Relaxed surfaces of TiCoP (Pnma)

Miller indices refer to the conventional cell with roughly a = 6.0 Å, b = 3.5 Å, c = 6.8 Å. A slab's termination, or an adsorbate's site, needn't be the most stable one. Unless it was free, the lattice is the bulk crystal's, which may come from another functional.

A (210) slab with C added as an adsorbate (CCo16P16Ti16), relaxed in RPBE with the first 24 atoms held:
49
Lattice="6.8908 0 0 0 9.3774 0 0 0 22.9551" pbc="T T F"
P 0.861 0.357 6.07
P 2.585 5.046 6.07
Ti 2.142 2.575 6.396
Ti 1.303 7.263 6.396
Co 0.47 4.589 6.79
Co 2.975 9.278 6.79
Co 6.507 2.065 6.924
Co 3.829 6.753 6.924
P 4.3 1.645 7.228
Ti 4.72 4.146 7.238
P 6.036 6.334 7.228
Ti 5.616 8.835 7.238
P 0.824 3.109 8.459
P 2.621 7.797 8.459
Ti 1.242 0.587 8.638
Ti 2.203 5.276 8.638
Co 3.027 2.579 8.966
Co 0.419 7.268 8.966
Co 3.889 0.135 9.173
Co 6.447 4.823 9.173
Ti 5.636 2.124 9.504
Ti 4.7 6.813 9.504
P 4.271 4.307 9.723
P 6.065 8.995 9.723
P 2.617 1.139 10.731
P 0.842 5.829 10.749
Ti 1.245 3.323 10.943
Ti 2.201 8.009 10.948
Co 0.44 0.62 11.291
Co 3.011 5.321 11.324
Co 3.853 2.873 11.479
Co 6.475 7.54 11.484
Ti 4.692 0.183 11.815
Ti 5.661 4.852 11.804
P 6.055 2.35 11.987
P 4.293 7.043 11.987
Ti 2.164 1.313 13.214
P 2.578 3.794 13.184
P 0.821 8.537 13.175
Ti 1.221 6.013 13.31
Co 0.382 3.373 13.527
Co 6.399 0.884 13.67
Co 3.064 8.034 13.657
Co 3.838 5.595 13.755
Ti 4.737 2.876 14.059
Ti 5.612 7.591 14.072
P 4.3 0.439 14.385
P 6.011 5.075 14.381
C 2.731 6.624 14.661

A (210) slab with C added as an adsorbate (CCo16P16Ti16), relaxed in RPBE with the first 24 atoms held:
49
Lattice="6.8908 0 0 0 9.3774 0 0 0 22.9551" pbc="T T F"
P 0.861 0.357 6.07
P 2.585 5.046 6.07
Ti 2.142 2.575 6.396
Ti 1.303 7.263 6.396
Co 0.47 4.589 6.79
Co 2.975 9.278 6.79
Co 6.507 2.065 6.924
Co 3.829 6.753 6.924
P 4.3 1.645 7.228
Ti 4.72 4.146 7.238
P 6.036 6.334 7.228
Ti 5.616 8.835 7.238
P 0.824 3.109 8.459
P 2.621 7.797 8.459
Ti 1.242 0.587 8.638
Ti 2.203 5.276 8.638
Co 3.027 2.579 8.966
Co 0.419 7.268 8.966
Co 3.889 0.135 9.173
Co 6.447 4.823 9.173
Ti 5.636 2.124 9.504
Ti 4.7 6.813 9.504
P 4.271 4.307 9.723
P 6.065 8.995 9.723
P 2.627 1.143 10.736
P 0.828 5.834 10.718
Ti 1.247 3.319 10.944
Ti 2.183 8.02 10.962
Co 0.447 0.629 11.288
Co 2.999 5.318 11.279
Co 3.873 2.871 11.485
Co 6.461 7.559 11.481
Ti 4.691 0.162 11.83
Ti 5.666 4.879 11.824
P 6.044 2.34 12.012
P 4.257 7.034 12.007
Ti 2.204 1.286 13.222
P 2.598 3.795 13.2
Ti 1.23 5.956 13.191
P 0.838 8.481 13.235
Co 0.384 3.429 13.498
Co 3.07 8.075 13.562
Co 6.441 0.894 13.672
Co 3.91 5.531 13.654
C 6.126 5.061 13.914
Ti 5.597 7.398 14.116
Ti 4.827 3.061 14.156
P 4.343 0.425 14.379
P 5.222 5.28 15.498

A (210) slab with O added as an adsorbate (Co16OP16Ti16), relaxed in RPBE with the first 24 atoms held:
49
Lattice="6.8908 0 0 0 9.3774 0 0 0 22.9551" pbc="T T F"
P 0.861 0.357 6.07
P 2.585 5.046 6.07
Ti 2.142 2.575 6.396
Ti 1.303 7.263 6.396
Co 0.47 4.589 6.79
Co 2.975 9.278 6.79
Co 6.507 2.065 6.924
Co 3.829 6.753 6.924
P 4.3 1.645 7.228
Ti 4.72 4.146 7.238
P 6.036 6.334 7.228
Ti 5.616 8.835 7.238
P 0.824 3.109 8.459
P 2.621 7.797 8.459
Ti 1.242 0.587 8.638
Ti 2.203 5.276 8.638
Co 3.027 2.579 8.966
Co 0.419 7.268 8.966
Co 3.889 0.135 9.173
Co 6.447 4.823 9.173
Ti 5.636 2.124 9.504
Ti 4.7 6.813 9.504
P 4.271 4.307 9.723
P 6.065 8.995 9.723
P 2.618 1.139 10.726
P 0.835 5.824 10.753
Ti 1.243 3.325 10.942
Ti 2.205 8.004 10.953
Co 0.443 0.621 11.287
Co 3.003 5.319 11.32
Co 3.862 2.865 11.465
Co 6.483 7.536 11.506
Ti 4.683 0.172 11.817
Ti 5.65 4.859 11.822
P 6.061 2.349 11.988
P 4.287 7.036 11.999
Ti 2.196 1.314 13.209
P 2.614 3.801 13.163
P 0.848 8.564 13.175
Ti 1.327 6.057 13.424
Co 0.405 3.411 13.514
Co 3.079 8.042 13.635
Co 6.415 0.906 13.668
Co 3.886 5.604 13.75
Ti 5.646 7.606 14.049
Ti 4.761 2.886 14.064
P 4.325 0.43 14.388
P 6.026 5.102 14.381
O 2.524 6.559 14.769

A (210) slab with O added as an adsorbate (Co16OP16Ti16), relaxed in RPBE with the first 24 atoms held:
49
Lattice="6.8908 0 0 0 9.3774 0 0 0 22.9551" pbc="T T F"
P 0.861 0.357 6.07
P 2.585 5.046 6.07
Ti 2.142 2.575 6.396
Ti 1.303 7.263 6.396
Co 0.47 4.589 6.79
Co 2.975 9.278 6.79
Co 6.507 2.065 6.924
Co 3.829 6.753 6.924
P 4.3 1.645 7.228
Ti 4.72 4.146 7.238
P 6.036 6.334 7.228
Ti 5.616 8.835 7.238
P 0.824 3.109 8.459
P 2.621 7.797 8.459
Ti 1.242 0.587 8.638
Ti 2.203 5.276 8.638
Co 3.027 2.579 8.966
Co 0.419 7.268 8.966
Co 3.889 0.135 9.173
Co 6.447 4.823 9.173
Ti 5.636 2.124 9.504
Ti 4.7 6.813 9.504
P 4.271 4.307 9.723
P 6.065 8.995 9.723
P 2.621 1.147 10.727
P 0.842 5.828 10.757
Ti 1.252 3.329 10.949
Ti 2.205 8.003 10.937
Co 0.444 0.625 11.282
Co 3.005 5.311 11.286
Co 3.859 2.871 11.491
Co 6.475 7.541 11.498
Ti 4.686 0.172 11.814
Ti 5.656 4.862 11.813
P 6.048 2.34 11.983
P 4.277 7.03 12.003
P 0.878 8.569 13.14
Ti 2.182 1.333 13.208
P 2.564 3.84 13.227
Ti 1.262 6.08 13.342
Co 0.353 3.381 13.517
Co 3.063 8.084 13.521
Co 6.412 0.877 13.661
Co 3.967 5.539 13.66
Ti 4.682 2.806 14.057
Ti 5.649 7.609 14.072
P 4.303 0.386 14.394
P 5.933 4.914 14.398
O 6.854 6.234 14.987

A (210) slab with O added as an adsorbate (Co16OP16Ti16), relaxed in RPBE with the first 24 atoms held:
49
Lattice="6.8908 0 0 0 9.3774 0 0 0 22.9551" pbc="T T F"
P 0.861 0.357 6.07
P 2.585 5.046 6.07
Ti 2.142 2.575 6.396
Ti 1.303 7.263 6.396
Co 0.47 4.589 6.79
Co 2.975 9.278 6.79
Co 6.507 2.065 6.924
Co 3.829 6.753 6.924
P 4.3 1.645 7.228
Ti 4.72 4.146 7.238
P 6.036 6.334 7.228
Ti 5.616 8.835 7.238
P 0.824 3.109 8.459
P 2.621 7.797 8.459
Ti 1.242 0.587 8.638
Ti 2.203 5.276 8.638
Co 3.027 2.579 8.966
Co 0.419 7.268 8.966
Co 3.889 0.135 9.173
Co 6.447 4.823 9.173
Ti 5.636 2.124 9.504
Ti 4.7 6.813 9.504
P 4.271 4.307 9.723
P 6.065 8.995 9.723
P 2.619 1.145 10.736
P 0.819 5.831 10.728
Ti 2.186 8.021 10.945
Ti 1.249 3.316 10.969
Co 0.431 0.65 11.274
Co 3.003 5.316 11.272
Co 3.863 2.872 11.47
Co 6.465 7.565 11.475
Ti 4.693 0.173 11.804
Ti 5.639 4.853 11.836
P 4.267 7.029 11.983
P 6.036 2.356 12.07
Ti 2.178 1.315 13.225
P 2.626 3.811 13.22
Ti 1.284 6.001 13.196
P 0.847 8.507 13.201
Co 0.415 3.41 13.546
Co 3.037 8.064 13.497
Co 6.413 0.856 13.662
Co 3.922 5.59 13.661
Ti 5.603 7.57 14.052
P 4.295 0.35 14.337
P 6.077 5.156 14.342
Ti 4.705 2.918 14.574
O 4.548 2.995 16.205
